Relaxed structures: Fm-3m CaF2(111) on C2/m Lu2Si2O7(110)

6 cells of CaF2(111) on 3 of Lu2Si2O7(110), with [10-1] along [1-1-2]; the film is strained by +1.9% and −1.3% in the plane and −0.2% along its normal. The learned potential PET-MAD placed the film on the substrate, for up to three pairs of terminations. DFT then relaxed up to 6 Å on each side of the interface, with the rest of the substrate held and the rest of the film rigid, and the same atoms of each slab alone.

The interface (36 Ca, 72 F, 24 Lu, 84 O and 24 Si atoms), relaxed in r2SCAN+rVV10:
240
Lattice="-5.4037 5.4596 0 -8.6944 -5.4596 0 0 0 51.84" pbc="T T F"
O -9.086 -2.78 6.516
O -9.791 2.679 6.516
O -5.091 2.679 6.516
O -11.341 0.365 6.771
O -6.642 0.365 6.771
O -1.942 0.365 6.771
Lu -12.291 -1.463 7.172
Lu -7.592 -1.463 7.172
Lu -2.893 -1.463 7.172
Si -9.93 -3.809 7.43
Si -10.634 1.651 7.43
Si -5.934 1.651 7.43
O -11.047 -2.828 8.191
O -6.348 -2.828 8.191
O -7.052 2.632 8.191
O -8.972 -4.335 8.68
O -9.676 1.124 8.68
O -4.977 1.124 8.68
O -12.981 -1.112 9.122
O -8.282 -1.112 9.122
O -3.582 -1.112 9.122
Si -13.858 0.084 9.814
Si -9.159 0.084 9.814
Si -4.459 0.084 9.814
Lu -11.536 -2.468 10.281
Lu -6.837 -2.468 10.281
Lu -7.541 2.991 10.281
O -10.401 -0.593 10.607
O -5.702 -0.593 10.607
O -1.002 -0.593 10.607
O -7.546 -4.461 10.81
O -8.251 0.999 10.81
O -3.551 0.999 10.81
O -10.113 -3.196 11.891
O -5.413 -3.196 11.891
O -7.978 -1.536 11.91
O -3.279 -1.536 11.91
O -6.118 2.264 11.891
O -3.983 3.923 11.91
Lu -11.512 0.255 12.328
Lu -6.812 0.255 12.328
Lu -2.113 0.255 12.328
Si -9.185 -2.186 12.776
Si -4.486 -2.186 12.776
Si -5.191 3.274 12.776
O -10.113 -1.054 13.498
O -5.413 -1.054 13.498
O -6.118 4.406 13.498
O -8.458 -3.057 13.938
O -9.162 2.402 13.938
O -4.463 2.402 13.938
O -12.206 0.399 14.378
O -7.507 0.399 14.378
O -2.808 0.398 14.378
Si -7.73 -3.929 15.1
Si -8.434 1.531 15.1
Si -3.735 1.531 15.1
Lu -10.807 -0.91 15.548
Lu -6.108 -0.91 15.548
Lu -6.812 4.549 15.548
O -8.938 -4.578 15.966
O -6.803 -2.919 15.985
O -9.642 0.881 15.966
O -4.943 0.881 15.966
O -7.507 2.541 15.985
O -2.808 2.541 15.985
O -9.408 -1.667 17.132
O -4.709 -1.667 17.132
O -5.413 3.792 17.132
O -11.973 -0.008 17.151
O -7.274 -0.008 17.151
O -2.574 -0.008 17.151
Lu -10.103 -3.676 17.569
Lu -10.807 1.784 17.569
Lu -6.108 1.784 17.569
Si -13.181 -0.657 18.017
Si -8.481 -0.657 18.017
Si -3.782 -0.657 18.017
O -8.704 -4.985 18.739
O -9.408 0.475 18.739
O -4.709 0.475 18.739
O -12.453 -1.529 19.179
O -7.753 -1.529 19.179
O -3.054 -1.529 19.179
O -6.098 -3.533 19.619
O -6.803 1.927 19.619
O -2.103 1.927 19.619
Si -7.026 -2.4 20.341
Si -7.73 3.06 20.341
Si -3.031 3.06 20.341
Lu -10.103 0.618 20.79
Lu -5.404 0.618 20.79
Lu -0.704 0.618 20.79
O -8.233 -3.05 21.207
O -10.798 -1.39 21.226
O -6.098 -1.39 21.226
O -8.938 2.41 21.207
O -4.238 2.41 21.207
O -6.803 4.07 21.226
O -13.346 -0.109 22.196
O -4.021 -0.122 22.336
O -8.689 -0.149 22.361
O -11.22 1.516 22.435
O -6.529 1.508 22.441
O -1.841 1.428 22.578
Lu -5.353 3.365 22.721
Lu -9.395 -2.162 22.84
Lu -4.682 -2.13 22.823
Si -12.449 0.799 23.212
Si -7.759 0.842 23.266
Si -3.142 0.807 23.349
O -8.647 2.032 23.949
O -7.933 -3.532 24.001
O -4.05 1.993 24.016
O -11.809 -0.312 24.214
O -2.712 -0.261 24.535
O -7.132 -0.066 24.466
O -5.744 4.053 24.67
O -5.275 -1.873 24.91
O -9.859 -1.843 24.95
Si -10.996 -0.805 25.544
Si -1.527 -0.723 25.564
Si -6.226 -0.751 25.661
Lu -4.932 2.485 25.905
Lu -8.51 -3.148 26.029
Lu -9.244 2.281 25.979
O -10.344 0.479 26.278
O -5.397 0.441 26.387
O -1.028 0.551 26.408
O -7.326 3.382 26.438
O -12.031 -1.667 26.471
O -7.287 -1.475 26.666
F -4.763 -1.966 27.467
F -7.42 -4.259 27.624
F -9.639 -2.404 27.834
F -8.601 1.441 27.939
F -4.971 2.361 28.082
F -2.357 -0.472 28.643
Ca -8.293 -0.712 28.66
Ca -4.468 0.067 28.689
Ca -9.436 -4.465 28.821
Ca -11.961 -1.659 28.75
Ca -7.14 2.915 28.836
Ca -10.991 1.944 28.857
F -10.427 -0.154 29.454
F -6.567 0.586 29.474
F -5.289 4.491 29.536
F -7.551 -2.662 29.624
F -2.788 1.815 29.563
F -3.987 -2.129 29.758
F -9.318 -4.339 31.119
F -8.303 -0.66 31.122
F -4.431 0.204 31.089
F -7.054 2.901 31.11
F -11.993 -1.601 31.172
F -10.993 1.918 31.195
Ca -7.707 -2.82 31.923
Ca -3.898 -1.934 31.949
Ca -6.592 0.774 31.891
Ca -2.809 1.702 31.902
Ca -5.467 4.441 31.918
Ca -10.397 -0.126 31.952
F -9.853 -2.257 32.712
F -6.063 -1.33 32.684
F -2.25 -0.431 32.682
F -12.59 0.488 32.727
F -8.741 1.414 32.707
F -4.954 2.298 32.696
F -7.71 -2.82 34.263
F -3.911 -1.91 34.263
F -10.412 -0.091 34.263
F -6.613 0.819 34.263
F -2.815 1.729 34.263
F -5.516 4.459 34.263
Ca -9.871 -2.223 35.044
Ca -6.072 -1.313 35.044
Ca -2.273 -0.403 35.044
Ca -12.573 0.507 35.044
Ca -8.774 1.417 35.044
Ca -4.975 2.327 35.044
F -9.331 -4.355 35.825
F -5.532 -3.445 35.825
F -12.032 -1.625 35.825
F -8.234 -0.715 35.825
F -4.435 0.195 35.825
F -7.137 2.925 35.825
F -9.877 -2.214 37.391
F -6.078 -1.304 37.391
F -2.28 -0.394 37.391
F -12.579 0.516 37.391
F -8.78 1.426 37.391
F -4.982 2.336 37.391
Ca -9.336 -4.346 38.172
Ca -5.537 -3.436 38.172
Ca -12.038 -1.616 38.172
Ca -8.239 -0.706 38.172
Ca -4.44 0.204 38.172
Ca -7.142 2.933 38.172
F -7.699 -2.838 38.953
F -3.9 -1.928 38.953
F -10.401 -0.108 38.953
F -6.602 0.802 38.953
F -2.803 1.712 38.953
F -5.505 4.442 38.953
F -9.35 -4.319 40.522
F -5.551 -3.409 40.522
F -12.052 -1.589 40.522
F -8.253 -0.679 40.522
F -4.455 0.231 40.522
F -7.156 2.961 40.522
Ca -7.711 -2.809 41.307
Ca -3.912 -1.899 41.307
Ca -10.413 -0.079 41.307
Ca -6.614 0.831 41.307
Ca -2.815 1.741 41.307
Ca -5.517 4.47 41.307
F -9.879 -2.208 42.088
F -6.08 -1.298 42.088
F -2.281 -0.388 42.088
F -12.581 0.522 42.088
F -8.782 1.432 42.088
F -4.983 2.342 42.088
F -7.74 -2.784 43.63
F -3.941 -1.874 43.63
F -10.441 -0.054 43.63
F -6.643 0.856 43.63
F -2.844 1.766 43.63
F -5.546 4.495 43.63
Ca -9.898 -2.183 44.416
Ca -6.1 -1.273 44.416
Ca -2.301 -0.363 44.416
Ca -12.6 0.547 44.416
Ca -8.801 1.457 44.416
Ca -5.003 2.367 44.416
F -9.371 -4.305 45.223
F -5.572 -3.395 45.223
F -12.072 -1.575 45.223
F -8.274 -0.665 45.223
F -4.475 0.245 45.223
F -7.177 2.975 45.223

The strained slab of Fm-3m CaF2(111) alone (36 Ca and 72 F atoms), relaxed in r2SCAN+rVV10:
108
Lattice="-5.4037 5.4596 0 -8.6944 -5.4596 0 0 0 30.24" pbc="T T F"
F -9.846 -2.259 6.532
F -6.047 -1.349 6.532
F -2.248 -0.439 6.532
F -12.548 0.47 6.531
F -8.749 1.38 6.531
F -4.95 2.29 6.532
Ca -9.317 -4.38 7.322
Ca -12.019 -1.649 7.323
Ca -8.22 -0.739 7.323
Ca -4.421 0.17 7.323
Ca -10.922 1.99 7.323
Ca -7.123 2.9 7.323
F -7.678 -2.87 8.107
F -3.88 -1.96 8.107
F -10.381 -0.139 8.107
F -6.583 0.77 8.107
F -2.783 1.681 8.107
F -5.485 4.41 8.107
F -9.33 -4.355 9.647
F -5.532 -3.445 9.648
F -12.033 -1.625 9.648
F -8.234 -0.716 9.648
F -4.436 0.194 9.647
F -7.137 2.924 9.648
Ca -7.697 -2.844 10.433
Ca -3.899 -1.933 10.434
Ca -10.398 -0.114 10.434
Ca -6.6 0.796 10.434
Ca -2.801 1.706 10.433
Ca -5.503 4.436 10.433
F -9.86 -2.242 11.21
F -6.062 -1.331 11.21
F -2.263 -0.421 11.21
F -12.562 0.488 11.211
F -8.763 1.398 11.21
F -4.965 2.308 11.21
F -7.715 -2.816 12.776
F -3.917 -1.906 12.776
F -10.417 -0.086 12.776
F -6.619 0.824 12.776
F -2.82 1.734 12.776
F -5.522 4.464 12.776
Ca -9.876 -2.218 13.557
Ca -6.077 -1.308 13.557
Ca -2.279 -0.398 13.557
Ca -12.578 0.512 13.557
Ca -8.779 1.422 13.557
Ca -4.981 2.332 13.557
F -9.336 -4.35 14.338
F -5.537 -3.44 14.338
F -12.037 -1.62 14.338
F -8.239 -0.71 14.338
F -4.44 0.2 14.338
F -7.142 2.93 14.338
F -9.882 -2.209 15.903
F -6.084 -1.299 15.903
F -2.285 -0.389 15.903
F -12.584 0.521 15.903
F -8.786 1.431 15.903
F -4.987 2.341 15.903
Ca -9.341 -4.341 16.684
Ca -5.542 -3.431 16.684
Ca -12.043 -1.612 16.684
Ca -8.244 -0.701 16.684
Ca -4.446 0.208 16.684
Ca -7.147 2.938 16.684
F -7.704 -2.833 17.465
F -3.905 -1.923 17.465
F -10.406 -0.103 17.465
F -6.607 0.807 17.465
F -2.808 1.717 17.465
F -5.51 4.447 17.465
F -9.355 -4.314 19.034
F -5.557 -3.404 19.034
F -12.057 -1.584 19.034
F -8.258 -0.674 19.034
F -4.46 0.236 19.034
F -7.162 2.966 19.034
Ca -7.716 -2.804 19.819
Ca -3.917 -1.894 19.819
Ca -10.418 -0.074 19.819
Ca -6.619 0.836 19.819
Ca -2.82 1.745 19.819
Ca -5.522 4.475 19.819
F -9.884 -2.203 20.6
F -6.085 -1.293 20.6
F -2.286 -0.383 20.6
F -12.586 0.527 20.6
F -8.787 1.437 20.6
F -4.988 2.347 20.6
F -7.745 -2.779 22.143
F -3.946 -1.869 22.143
F -10.447 -0.049 22.143
F -6.648 0.861 22.143
F -2.849 1.771 22.143
F -5.551 4.5 22.143
Ca -9.903 -2.178 22.929
Ca -6.105 -1.268 22.929
Ca -2.306 -0.358 22.929
Ca -12.605 0.552 22.929
Ca -8.807 1.462 22.929
Ca -5.008 2.372 22.929
F -9.376 -4.3 23.736
F -5.577 -3.39 23.736
F -12.078 -1.57 23.736
F -8.279 -0.66 23.736
F -4.48 0.25 23.736
F -7.182 2.98 23.736
